Tetragonal Rb2CaSnTe4 from first principles

This crystal was derived from Rb2CdSnTe4 (I-42m; itself a constructed crystal) by replacing Cd by Ca.

We optimised the atoms and lattice with plane-wave PBEsol in VASP, keeping the symmetry. For comparison we relaxed it with the hybrid HSE06 (VASP) and the machine-learned potential PET-OMAD-S+D3(BJ).

Computing times, on virtual CPUs of a shared Intel Xeon server
Method | k-points | One run
PBEsol (VASP) | 4×4×4 | 2.3 min on 1 CPU
r2SCAN (VASP) | 4×4×4 | 5.2 min on 2 CPUs
M11 (VASP) | 3×3×3 | 5.6 min on 12 CPUs
HSE06 (VASP) | 2×2×2 | 1.8 min on 4 CPUs
PET-OMAD-S+D3(BJ) | n/a | under 1 s on 1 CPU
One run is the wall time to compute the 8-atom cell from scratch, at fixed geometry with those k-points, plus any analysis of its bands, orbitals and charges, which differs between methods. Semilocal runs correct the energies, forces and stresses of HSE06 (VASP) for a coarse k-mesh, and a single run's time leaves them out.

Spin-orbit coupling is left out of the properties listed below, though the crystal holds Te. The HSE06 k-mesh is coarse, which can put its gap about 0.05 eV off.

data_Rb2CaSnTe4
_symmetry_space_group_name_H-M 'I-42m'
_symmetry_Int_Tables_number 121
_cell_length_a 8.729
_cell_length_b 8.729
_cell_length_c 7.677
_cell_angle_alpha 90
_cell_angle_beta 90
_cell_angle_gamma 90
loop_
_atom_site_label
_atom_site_fract_x
_atom_site_fract_y
_atom_site_fract_z
Rb1 0 0.5 0
Ca1 0 0 0
Sn1 0 0 0.5
Te1 0.3207 0.3207 0.2202

Band gap (eV): PBEsol gives 1.11, HSE06 gives 2.10
Formation energy (eV/atom): PBEsol gives −0.882, HSE06 gives −1.029, PET-OMAD-S+D3(BJ) gives −0.903
Volume per atom (Å³): PBEsol gives 36.56, HSE06 gives 39.28, PET-OMAD-S+D3(BJ) gives 33.23
Bulk modulus (GPa): PBEsol gives 17, PET-OMAD-S+D3(BJ) gives 25

In PBEsol the gap is nearly direct; the valence edge is mainly Te p; the conduction edge is mainly Te p and Sn s. M11 typically makes a semiconductor's gap 4.2 eV too wide. The hybrid M11 in the program VASP disagrees on the band gap, giving 5.93 eV.

At 0 K, PBEsol finds no imaginary vibration at the zone centre, though PET-OMAD-S+D3(BJ) finds a vibration that is very soft or unstable.